Relaxed structures from a DFT study of Cl substituting for Si at the Σ3 (112)[1-10] symmetric tilt grain boundary in fluorite CoSi2

They can include metastable forms and reference structures, such as a clean host or a free molecule. Learned potentials proposed many of the starting structures, and made any amorphous part.

A periodic cell (ClCo66Si131), relaxed in r2SCAN with the first 27 atoms held:
198
Lattice="11.276 0 0 0 9.2068 0 0 0 24.1439" pbc="T T T"
Si 0.94 2.665 0.966
Si 4.698 2.665 0.966
Si 8.457 2.665 0.966
Co 0.94 4.941 1.145
Co 4.698 4.941 1.145
Co 8.457 4.941 1.145
Si 0.94 7.253 1.174
Si 4.698 7.253 1.174
Si 8.457 7.253 1.174
Si 0.94 2.049 22.768
Si 4.698 2.049 22.768
Si 8.457 2.049 22.768
Si 0.94 6.707 22.861
Si 4.698 6.707 22.861
Si 8.457 6.707 22.861
Co 0.94 4.336 22.952
Co 4.698 4.336 22.952
Co 8.457 4.336 22.952
Si 2.819 5.311 23.992
Si 6.578 5.311 23.992
Si 10.336 5.311 23.992
Co 2.819 7.699 24.004
Co 6.578 7.699 24.004
Co 10.336 7.699 24.004
Si 2.819 0.884 24.141
Si 6.578 0.884 24.141
Si 10.336 0.884 24.141
Co 2.819 1.851 1.998
Co 6.577 1.851 1.997
Co 10.336 1.851 1.998
Si 2.818 8.722 2.09
Si 6.577 8.723 2.09
Si 10.335 8.723 2.09
Si 2.819 4.176 2.204
Si 6.578 4.176 2.205
Si 10.337 4.176 2.204
Si 0.939 1.13 3.185
Si 4.697 1.131 3.185
Si 8.456 1.131 3.183
Co 0.937 8.052 3.243
Co 4.697 8.053 3.244
Co 8.455 8.053 3.244
Si 0.938 5.717 3.265
Si 4.697 5.717 3.265
Si 8.456 5.718 3.265
Si 2.818 2.626 4.246
Si 6.576 2.626 4.245
Si 10.336 2.625 4.245
Co 2.818 4.939 4.341
Co 6.577 4.94 4.342
Co 10.336 4.939 4.341
Si 2.817 7.249 4.34
Si 10.334 7.25 4.342
Si 6.576 7.25 4.342
Co 0.941 1.879 5.343
Co 4.697 1.88 5.343
Co 8.456 1.882 5.34
Si 0.939 4.181 5.415
Si 4.698 4.183 5.415
Si 8.457 4.185 5.414
Si 0.937 8.781 5.412
Si 4.699 8.782 5.412
Si 8.456 8.783 5.412
Si 2.818 1.113 6.434
Si 6.576 1.11 6.427
Si 10.335 1.11 6.427
Si 2.817 5.714 6.502
Si 6.574 5.715 6.502
Si 10.335 5.715 6.502
Co 2.818 8.014 6.508
Co 6.579 8.015 6.512
Co 10.332 8.014 6.511
Si 0.939 2.652 7.52
Si 4.692 2.653 7.52
Si 8.453 2.659 7.51
Co 0.939 4.957 7.596
Co 4.695 4.958 7.596
Co 8.455 4.965 7.596
Si 0.936 7.25 7.591
Si 4.698 7.251 7.592
Si 8.455 7.257 7.61
Co 2.816 1.883 8.606
Co 6.575 1.881 8.589
Co 10.333 1.881 8.589
Si 2.814 8.789 8.635
Si 6.574 8.779 8.646
Si 10.331 8.78 8.646
Si 2.817 4.176 8.668
Si 6.577 4.174 8.657
Si 10.331 4.174 8.658
Si 0.934 1.109 9.639
Si 4.697 1.11 9.637
Si 8.454 1.117 9.607
Si 0.923 5.631 9.755
Si 4.706 5.631 9.755
Si 8.452 5.649 9.754
Co 0.931 8.028 9.811
Co 4.696 8.03 9.812
Co 8.451 8.053 9.849
Si 2.814 7.161 10.631
Si 6.567 7.165 10.7
Si 10.336 7.166 10.699
Si 2.815 2.512 10.785
Si 6.586 2.508 10.755
Si 10.321 2.509 10.755
Co 2.814 4.885 10.894
Co 6.588 4.871 10.87
Co 10.315 4.873 10.871
Co 8.453 1.483 11.894
Co 0.91 1.562 11.905
Co 4.722 1.557 11.904
Si 0.912 3.921 11.893
Si 4.716 3.918 11.895
Si 8.451 3.872 11.947
Si 0.98 8.341 12.04
Si 4.649 8.339 12.043
Si 8.454 8.308 12.074
Si 2.813 6.406 12.889
Si 6.557 6.556 13.046
Si 10.345 6.556 13.044
Si 2.816 1.864 13.223
Si 6.619 1.992 13.229
Si 10.286 1.991 13.229
Co 2.814 4.156 13.219
Co 6.565 4.3 13.233
Co 10.339 4.3 13.232
Co 0.932 7.342 14.038
Co 4.695 7.342 14.041
Si 0.846 0.548 14.07
Si 4.785 0.546 14.072
Si 8.453 0.485 14.143
Co 8.451 7.36 14.081
Si 0.963 5.01 14.287
Si 4.665 5.009 14.288
Si 8.452 5.04 14.289
Co 2.815 1.072 15.314
Co 6.595 1.15 15.313
Co 10.312 1.15 15.313
Si 2.816 3.391 15.345
Si 6.582 3.483 15.337
Si 10.324 3.483 15.335
Cl 2.812 8.012 15.264
Si 6.559 8.068 15.271
Si 10.346 8.067 15.271
Si 8.454 6.572 16.328
Si 0.931 1.896 16.419
Si 4.699 1.896 16.419
Si 8.453 1.953 16.431
Co 0.941 4.193 16.417
Co 4.689 4.193 16.418
Co 8.454 4.259 16.42
Si 0.836 6.458 16.409
Si 4.795 6.458 16.408
Co 2.816 7.306 17.39
Co 6.595 7.315 17.443
Co 10.314 7.315 17.442
Si 6.585 0.414 17.489
Si 10.326 0.415 17.489
Si 2.815 4.989 17.486
Si 6.58 4.994 17.503
Si 10.327 4.994 17.504
Si 2.818 0.475 17.594
Si 0.934 8.086 18.509
Si 4.698 8.086 18.509
Si 8.454 8.096 18.534
Co 0.92 1.184 18.612
Co 4.715 1.185 18.613
Co 8.455 1.189 18.599
Si 0.936 3.478 18.596
Si 4.701 3.478 18.596
Si 8.456 3.482 18.587
Si 6.582 6.541 19.615
Si 10.333 6.541 19.615
Si 2.819 6.554 19.569
Si 2.817 1.957 19.698
Si 6.585 1.95 19.696
Si 10.325 1.95 19.695
Co 2.818 4.248 19.669
Co 6.577 4.24 19.682
Co 10.335 4.24 19.682
Si 0.938 0.421 20.744
Si 4.702 0.421 20.744
Si 8.458 0.421 20.736
Si 0.94 5.031 20.739
Si 4.696 5.032 20.739
Si 8.456 5.028 20.744
Co 0.947 7.321 20.675
Co 4.693 7.321 20.674
Co 8.458 7.321 20.695
Si 2.82 8.096 21.713
Si 6.573 8.095 21.717
Si 10.343 8.094 21.718
Si 2.82 3.574 21.837
Si 6.578 3.567 21.842
Si 10.337 3.568 21.842
Co 2.819 1.169 21.913
Co 6.58 1.167 21.917
Co 10.335 1.167 21.917

A periodic cell (ClCo66Si131), relaxed in r2SCAN with the first 27 atoms held:
198
Lattice="11.276 0 0 0 9.2068 0 0 0 24.1439" pbc="T T T"
Si 0.94 2.665 0.966
Si 4.698 2.665 0.966
Si 8.457 2.665 0.966
Co 0.94 4.941 1.145
Co 4.698 4.941 1.145
Co 8.457 4.941 1.145
Si 0.94 7.253 1.174
Si 4.698 7.253 1.174
Si 8.457 7.253 1.174
Si 0.94 2.049 22.768
Si 4.698 2.049 22.768
Si 8.457 2.049 22.768
Si 0.94 6.707 22.861
Si 4.698 6.707 22.861
Si 8.457 6.707 22.861
Co 0.94 4.336 22.952
Co 4.698 4.336 22.952
Co 8.457 4.336 22.952
Si 2.819 5.311 23.992
Si 6.578 5.311 23.992
Si 10.336 5.311 23.992
Co 2.819 7.699 24.004
Co 6.578 7.699 24.004
Co 10.336 7.699 24.004
Si 2.819 0.884 24.141
Si 6.578 0.884 24.141
Si 10.336 0.884 24.141
Co 2.819 1.85 1.997
Co 6.578 1.85 1.997
Co 10.336 1.849 1.997
Si 2.819 8.722 2.093
Si 6.577 8.72 2.091
Si 10.335 8.721 2.092
Si 2.819 4.173 2.201
Si 6.578 4.173 2.204
Si 10.336 4.173 2.201
Si 0.939 1.126 3.179
Si 4.698 1.126 3.182
Si 8.456 1.126 3.182
Co 0.939 8.047 3.245
Co 4.698 8.049 3.243
Co 8.456 8.049 3.243
Si 0.939 5.712 3.264
Si 4.699 5.713 3.264
Si 8.455 5.713 3.264
Si 2.819 2.618 4.247
Si 6.577 2.618 4.245
Si 10.335 2.617 4.247
Co 2.821 4.933 4.337
Co 6.577 4.933 4.342
Co 10.334 4.932 4.337
Si 2.82 7.244 4.341
Si 6.577 7.243 4.342
Si 10.333 7.244 4.341
Co 0.939 1.866 5.341
Co 4.698 1.869 5.342
Co 8.457 1.868 5.342
Si 0.94 4.167 5.4
Si 4.698 4.169 5.411
Si 8.457 4.169 5.411
Si 0.939 8.774 5.411
Si 4.699 8.77 5.414
Si 8.455 8.77 5.414
Si 2.82 1.101 6.433
Si 6.577 1.096 6.427
Si 10.334 1.1 6.433
Si 2.825 5.705 6.494
Si 6.575 5.701 6.504
Si 10.325 5.704 6.494
Co 2.82 8.005 6.514
Co 6.576 8.001 6.513
Co 10.333 8.005 6.514
Si 0.936 2.636 7.514
Si 4.698 2.636 7.517
Si 8.449 2.635 7.517
Co 0.938 4.948 7.57
Co 4.697 4.941 7.593
Co 8.454 4.94 7.592
Si 4.697 7.234 7.605
Si 8.455 7.233 7.604
Si 0.938 7.264 7.578
Co 2.819 1.861 8.6
Co 6.574 1.853 8.596
Co 10.329 1.861 8.6
Si 2.819 4.149 8.64
Si 10.332 4.149 8.641
Si 6.575 4.149 8.66
Si 6.573 8.747 8.652
Si 2.817 8.76 8.657
Si 10.33 8.759 8.657
Si 0.936 1.129 9.65
Si 4.702 1.07 9.633
Si 8.446 1.069 9.634
Si 0.936 5.745 9.628
Si 4.708 5.611 9.755
Si 8.439 5.611 9.754
Co 4.698 7.999 9.836
Co 8.447 7.998 9.834
Co 0.935 8.039 9.857
Si 6.573 7.123 10.702
Si 2.821 7.155 10.724
Si 10.325 7.155 10.723
Si 2.899 2.385 10.795
Si 10.249 2.384 10.794
Si 6.574 2.491 10.761
Co 2.864 4.855 10.828
Co 10.281 4.854 10.828
Co 6.573 4.838 10.88
Cl 0.935 4.277 11.776
Co 4.771 1.454 11.931
Co 8.379 1.456 11.932
Si 4.693 3.845 11.945
Si 8.457 3.846 11.946
Co 0.937 1.338 11.955
Si 0.935 8.3 12.093
Si 4.715 8.309 12.073
Si 8.432 8.311 12.072
Si 2.844 6.602 13.093
Si 6.573 6.562 13.059
Si 10.301 6.605 13.091
Si 2.817 1.95 13.203
Si 10.332 1.952 13.203
Co 2.799 4.313 13.241
Co 6.575 4.301 13.236
Co 10.353 4.316 13.243
Si 6.573 1.996 13.273
Co 0.934 7.346 14.106
Co 4.707 7.381 14.097
Co 8.438 7.382 14.096
Si 0.935 0.487 14.184
Si 4.706 0.506 14.165
Si 8.442 0.507 14.165
Si 4.673 5.043 14.278
Si 8.476 5.045 14.279
Si 0.938 5.072 14.421
Co 2.822 1.182 15.309
Co 6.574 1.185 15.341
Co 10.326 1.182 15.309
Si 2.806 3.506 15.348
Si 10.343 3.507 15.348
Si 2.821 8.101 15.28
Si 6.574 8.104 15.284
Si 10.326 8.102 15.279
Si 6.575 3.516 15.355
Si 4.698 6.596 16.336
Si 8.451 6.597 16.335
Si 0.936 1.967 16.424
Si 4.695 1.976 16.428
Si 8.454 1.976 16.427
Co 4.687 4.285 16.421
Co 8.463 4.286 16.421
Si 0.936 6.598 16.377
Co 0.937 4.267 16.486
Co 2.822 7.346 17.44
Co 6.575 7.34 17.441
Co 10.327 7.347 17.439
Si 2.819 0.442 17.488
Si 6.576 0.438 17.5
Si 10.332 0.443 17.487
Si 2.824 5.042 17.515
Si 6.575 5.037 17.497
Si 10.326 5.042 17.515
Si 0.937 8.106 18.531
Si 4.697 8.11 18.528
Si 8.453 8.111 18.528
Co 0.937 1.192 18.592
Co 4.694 1.204 18.596
Co 8.456 1.205 18.596
Si 0.938 3.489 18.618
Si 4.695 3.504 18.584
Si 8.457 3.504 18.584
Si 2.821 6.562 19.611
Si 6.577 6.56 19.611
Si 10.334 6.562 19.611
Si 2.817 1.961 19.685
Si 6.575 1.964 19.684
Si 10.334 1.962 19.685
Co 2.821 4.255 19.689
Co 6.577 4.255 19.676
Co 10.332 4.255 19.689
Si 0.94 0.431 20.73
Si 4.698 0.433 20.73
Si 8.458 0.433 20.73
Si 0.939 5.04 20.747
Si 4.701 5.04 20.744
Si 8.452 5.04 20.744
Co 0.94 7.33 20.692
Co 4.7 7.332 20.694
Co 8.457 7.333 20.693
Si 2.82 8.104 21.721
Si 6.579 8.105 21.722
Si 10.337 8.104 21.721
Si 2.82 3.572 21.842
Si 6.578 3.574 21.836
Si 10.336 3.572 21.842
Co 2.819 1.175 21.912
Co 6.578 1.177 21.91
Co 10.338 1.175 21.911

A slab (ClCo66Si131), relaxed in r2SCAN with the first 27 atoms held:
198
Lattice="11.276 0 0 0 9.2068 0 0 0 36.63" pbc="T T F"
Si 0.942 2.056 15.955
Si 4.701 2.056 15.955
Si 8.459 2.056 15.955
Co 0.942 4.343 16.138
Co 4.701 4.343 16.138
Co 8.459 4.343 16.138
Si 0.942 6.712 16.061
Si 4.701 6.712 16.061
Si 8.459 6.712 16.061
Si 2.821 5.323 17.182
Si 6.58 5.323 17.182
Si 10.339 5.323 17.182
Co 2.821 7.716 17.198
Co 6.58 7.716 17.198
Co 10.339 7.716 17.198
Si 2.821 0.9 17.333
Si 6.58 0.9 17.333
Si 10.339 0.9 17.333
Si 0.942 2.677 18.299
Si 4.701 2.677 18.299
Si 8.459 2.677 18.299
Co 0.942 4.953 18.475
Co 4.701 4.953 18.475
Co 8.459 4.953 18.475
Si 0.942 7.269 18.515
Si 4.701 7.269 18.515
Si 8.459 7.269 18.515
Co 2.83 4.141 6.496
Co 6.589 4.141 6.496
Co 10.348 4.141 6.496
Si 2.828 6.377 6.548
Si 6.586 6.377 6.548
Si 10.345 6.377 6.548
Si 0.95 4.949 7.436
Si 4.709 4.949 7.435
Si 8.468 4.949 7.435
Co 0.948 7.262 7.412
Co 4.707 7.262 7.412
Co 8.466 7.262 7.412
Si 0.945 0.348 7.507
Si 4.704 0.348 7.507
Si 8.463 0.348 7.507
Co 2.825 1.195 8.455
Co 6.584 1.195 8.455
Co 10.343 1.195 8.455
Si 2.828 8.095 8.473
Si 6.586 8.095 8.473
Si 10.345 8.095 8.473
Si 2.822 3.446 8.587
Si 6.581 3.446 8.587
Si 10.34 3.446 8.587
Si 0.946 1.937 9.591
Si 4.705 1.937 9.591
Si 8.463 1.936 9.59
Co 0.945 4.244 9.636
Co 4.704 4.244 9.636
Co 8.462 4.244 9.636
Si 0.945 6.536 9.575
Si 4.703 6.536 9.575
Si 8.462 6.536 9.575
Si 2.824 0.433 10.634
Si 6.582 0.433 10.634
Si 10.341 0.433 10.634
Co 2.824 7.327 10.638
Co 6.583 7.327 10.638
Co 10.342 7.327 10.638
Si 2.825 5.025 10.681
Si 6.584 5.025 10.681
Si 10.342 5.025 10.681
Si 0.945 8.099 11.716
Si 4.704 8.099 11.716
Si 8.463 8.099 11.716
Co 0.945 1.18 11.765
Co 4.703 1.18 11.765
Co 8.462 1.18 11.765
Si 0.941 3.475 11.793
Si 4.7 3.475 11.793
Si 8.459 3.475 11.793
Si 2.82 6.552 12.812
Si 6.579 6.552 12.812
Si 10.338 6.552 12.812
Si 2.824 1.944 12.859
Si 6.582 1.944 12.858
Si 10.341 1.944 12.858
Co 2.822 4.245 12.864
Co 6.58 4.246 12.864
Co 10.339 4.246 12.864
Si 0.942 0.434 13.914
Si 4.7 0.433 13.914
Si 8.459 0.434 13.914
Si 0.943 5.035 13.927
Si 4.701 5.035 13.927
Si 8.46 5.035 13.927
Co 0.942 7.329 13.887
Co 4.7 7.329 13.887
Co 8.459 7.329 13.887
Si 2.822 8.108 14.909
Si 6.581 8.108 14.909
Si 10.339 8.108 14.909
Si 2.821 3.575 15.026
Si 6.58 3.575 15.025
Si 10.338 3.575 15.026
Co 2.821 1.181 15.097
Co 6.58 1.181 15.096
Co 10.339 1.181 15.096
Co 2.821 1.87 19.337
Co 6.581 1.87 19.338
Co 10.337 1.87 19.338
Si 2.821 8.742 19.429
Si 6.581 8.742 19.43
Si 10.338 8.742 19.43
Si 2.821 4.193 19.542
Si 6.58 4.193 19.543
Si 10.338 4.193 19.543
Si 0.941 1.15 20.53
Si 4.701 1.149 20.529
Si 8.459 1.15 20.54
Si 0.941 5.734 20.593
Si 4.702 5.734 20.593
Si 8.46 5.735 20.592
Co 0.941 8.072 20.584
Co 4.701 8.072 20.584
Co 8.459 8.072 20.587
Si 2.822 2.647 21.591
Si 6.585 2.647 21.597
Si 10.336 2.647 21.596
Co 2.821 4.964 21.673
Co 6.582 4.965 21.675
Co 10.336 4.965 21.675
Si 2.821 7.269 21.673
Si 6.579 7.27 21.678
Si 10.339 7.27 21.678
Co 0.94 1.906 22.689
Co 4.703 1.905 22.688
Co 8.46 1.904 22.708
Si 0.939 4.199 22.744
Si 4.701 4.199 22.744
Si 8.458 4.195 22.747
Si 0.941 8.814 22.754
Si 4.704 8.814 22.754
Si 8.461 8.814 22.756
Si 2.821 1.142 23.795
Si 6.576 1.149 23.82
Si 10.342 1.149 23.821
Si 2.825 5.739 23.834
Si 6.584 5.739 23.84
Si 10.34 5.739 23.84
Co 2.822 8.043 23.832
Co 6.581 8.049 23.839
Co 10.339 8.05 23.84
Si 0.945 2.662 24.876
Si 4.704 2.662 24.877
Si 8.462 2.651 24.909
Co 8.462 4.95 24.91
Co 0.944 4.961 24.908
Co 4.705 4.96 24.907
Si 0.945 7.263 24.907
Si 4.698 7.262 24.906
Si 8.46 7.253 24.902
Co 2.824 1.889 25.97
Co 6.56 1.892 26.016
Co 10.364 1.893 26.016
Si 2.824 4.215 25.991
Si 6.581 4.205 26.01
Si 10.342 4.206 26.01
Si 2.824 8.787 25.998
Si 6.584 8.792 26.005
Si 10.341 8.793 26.006
Si 8.46 1.139 27.063
Si 0.967 1.159 27.113
Si 4.68 1.158 27.112
Si 0.947 5.739 27.056
Si 4.705 5.739 27.055
Si 8.463 5.718 27.056
Co 0.945 8.038 27.085
Co 4.701 8.037 27.083
Co 8.461 8.016 27.073
Si 2.826 2.713 28.057
Si 6.533 2.674 28.171
Si 10.395 2.675 28.172
Co 2.826 4.985 28.188
Co 6.587 4.984 28.183
Co 10.339 4.985 28.182
Si 6.584 7.248 28.208
Si 10.335 7.249 28.207
Si 2.822 7.256 28.29
Si 8.463 4.138 29.136
Si 0.931 4.198 29.127
Si 4.72 4.197 29.127
Si 0.921 8.841 29.129
Si 4.736 8.838 29.128
Si 8.469 8.838 29.133
Co 8.465 1.858 29.256
Co 1.079 1.879 29.39
Co 4.574 1.877 29.391
Si 6.557 1.201 30.168
Si 10.373 1.2 30.169
Cl 2.827 1.877 30.888

A slab (ClCo66Si131), relaxed in r2SCAN with the first 27 atoms held:
198
Lattice="11.276 0 0 0 9.2068 0 0 0 36.63" pbc="T T F"
Si 0.942 2.056 15.955
Si 4.701 2.056 15.955
Si 8.459 2.056 15.955
Co 0.942 4.343 16.138
Co 4.701 4.343 16.138
Co 8.459 4.343 16.138
Si 0.942 6.712 16.061
Si 4.701 6.712 16.061
Si 8.459 6.712 16.061
Si 2.821 5.323 17.182
Si 6.58 5.323 17.182
Si 10.339 5.323 17.182
Co 2.821 7.716 17.198
Co 6.58 7.716 17.198
Co 10.339 7.716 17.198
Si 2.821 0.9 17.333
Si 6.58 0.9 17.333
Si 10.339 0.9 17.333
Si 0.942 2.677 18.299
Si 4.701 2.677 18.299
Si 8.459 2.677 18.299
Co 0.942 4.953 18.475
Co 4.701 4.953 18.475
Co 8.459 4.953 18.475
Si 0.942 7.269 18.515
Si 4.701 7.269 18.515
Si 8.459 7.269 18.515
Cl 0.955 3.679 5.377
Co 6.589 4.19 6.534
Si 2.942 6.62 6.483
Si 10.229 6.614 6.486
Si 6.585 6.381 6.607
Co 2.15 4.645 6.917
Co 11.018 4.636 6.911
Si 4.572 4.971 7.426
Si 8.601 4.972 7.426
Co 4.744 7.327 7.436
Co 8.426 7.327 7.437
Si 0.947 0.127 7.532
Si 4.71 0.374 7.535
Si 8.454 0.374 7.534
Co 0.947 6.935 7.467
Co 2.783 1.125 8.485
Co 10.384 1.128 8.482
Co 6.583 1.229 8.476
Si 2.825 8.043 8.526
Si 10.344 8.045 8.525
Si 6.586 8.133 8.532
Si 2.905 3.389 8.559
Si 10.259 3.394 8.562
Si 6.578 3.471 8.598
Co 0.946 4.334 9.303
Si 4.689 1.929 9.597
Si 8.477 1.929 9.596
Si 0.946 1.955 9.578
Co 4.696 4.235 9.642
Co 8.466 4.234 9.642
Si 4.709 6.53 9.585
Si 8.456 6.53 9.585
Si 0.945 6.563 9.659
Si 2.795 5.007 10.647
Si 10.369 5.009 10.645
Si 2.817 0.425 10.668
Si 6.582 0.436 10.655
Si 10.349 0.426 10.666
Si 6.583 5.02 10.688
Co 2.823 7.316 10.676
Co 6.582 7.325 10.665
Co 10.344 7.317 10.673
Si 0.943 3.527 11.642
Si 0.945 8.131 11.736
Si 4.705 8.095 11.729
Si 8.461 8.094 11.729
Co 0.945 1.233 11.755
Co 4.696 1.178 11.772
Co 8.469 1.177 11.771
Si 4.705 3.475 11.793
Si 8.454 3.474 11.793
Co 2.796 4.245 12.824
Co 10.365 4.246 12.822
Si 2.819 6.546 12.831
Si 6.579 6.54 12.829
Si 10.34 6.547 12.829
Si 6.582 1.942 12.863
Si 2.823 1.955 12.867
Si 10.341 1.955 12.866
Co 6.58 4.238 12.876
Si 0.942 0.448 13.905
Si 4.699 0.43 13.919
Si 8.461 0.43 13.919
Si 0.942 5.038 13.925
Si 4.687 5.027 13.918
Si 8.475 5.027 13.917
Co 0.942 7.34 13.894
Co 4.699 7.324 13.895
Co 8.46 7.324 13.895
Si 2.824 8.112 14.915
Si 6.581 8.105 14.912
Si 10.338 8.112 14.915
Si 2.816 3.579 15.007
Si 6.58 3.573 15.033
Si 10.344 3.579 15.006
Co 2.822 1.183 15.096
Co 6.58 1.177 15.098
Co 10.338 1.184 15.096
Co 2.821 1.869 19.337
Co 6.58 1.87 19.335
Co 10.339 1.869 19.337
Si 2.821 8.74 19.43
Si 6.58 8.741 19.43
Si 10.338 8.74 19.43
Si 2.821 4.192 19.542
Si 6.58 4.193 19.543
Si 10.338 4.192 19.542
Si 0.942 1.146 20.53
Si 4.7 1.147 20.529
Si 8.46 1.147 20.529
Si 0.942 5.734 20.593
Si 4.7 5.734 20.593
Si 8.459 5.734 20.593
Co 0.941 8.07 20.587
Co 4.7 8.07 20.586
Co 8.458 8.07 20.587
Si 2.822 2.645 21.592
Si 6.58 2.645 21.592
Si 10.339 2.645 21.592
Co 2.82 4.963 21.676
Co 6.579 4.964 21.676
Co 10.338 4.963 21.676
Si 2.82 7.269 21.681
Si 6.579 7.269 21.682
Si 10.338 7.269 21.681
Co 0.942 1.901 22.688
Co 4.701 1.9 22.688
Co 8.459 1.9 22.688
Si 0.94 4.193 22.745
Si 4.699 4.193 22.745
Si 8.458 4.193 22.745
Si 0.942 8.809 22.757
Si 4.701 8.809 22.756
Si 8.459 8.809 22.756
Si 2.82 1.143 23.799
Si 6.579 1.143 23.8
Si 10.337 1.143 23.799
Si 2.823 5.733 23.842
Si 6.582 5.733 23.842
Si 10.34 5.733 23.842
Co 2.821 8.044 23.846
Co 6.579 8.044 23.846
Co 10.338 8.044 23.846
Si 0.943 2.656 24.88
Si 4.702 2.656 24.879
Si 8.46 2.656 24.879
Co 0.944 4.951 24.911
Co 4.703 4.951 24.911
Co 8.461 4.951 24.911
Si 0.941 7.252 24.913
Si 4.7 7.252 24.913
Si 8.458 7.252 24.913
Co 2.822 1.886 25.983
Co 6.581 1.887 25.984
Co 10.339 1.886 25.983
Si 2.822 4.196 26.006
Si 6.581 4.196 26.006
Si 10.34 4.196 26.006
Si 2.821 8.79 26.012
Si 6.58 8.79 26.012
Si 10.338 8.79 26.012
Si 0.942 1.137 27.055
Si 4.701 1.137 27.055
Si 8.459 1.137 27.055
Si 0.945 5.713 27.058
Si 4.704 5.713 27.058
Si 8.463 5.713 27.058
Co 0.94 8.015 27.099
Co 4.698 8.015 27.099
Co 8.457 8.015 27.099
Si 2.825 2.678 28.142
Si 6.583 2.678 28.142
Si 10.342 2.678 28.142
Co 2.825 4.985 28.183
Co 6.583 4.985 28.183
Co 10.342 4.985 28.183
Si 2.818 7.226 28.188
Si 6.577 7.226 28.188
Si 10.335 7.226 28.188
Si 0.945 4.136 29.139
Si 4.704 4.136 29.139
Si 8.462 4.136 29.139
Si 0.949 8.848 29.145
Si 4.707 8.849 29.146
Si 8.466 8.848 29.146
Co 0.946 1.869 29.246
Co 4.705 1.869 29.246
Co 8.464 1.868 29.246
Si 2.826 1.103 30.135
Si 6.585 1.103 30.135
Si 10.344 1.103 30.135
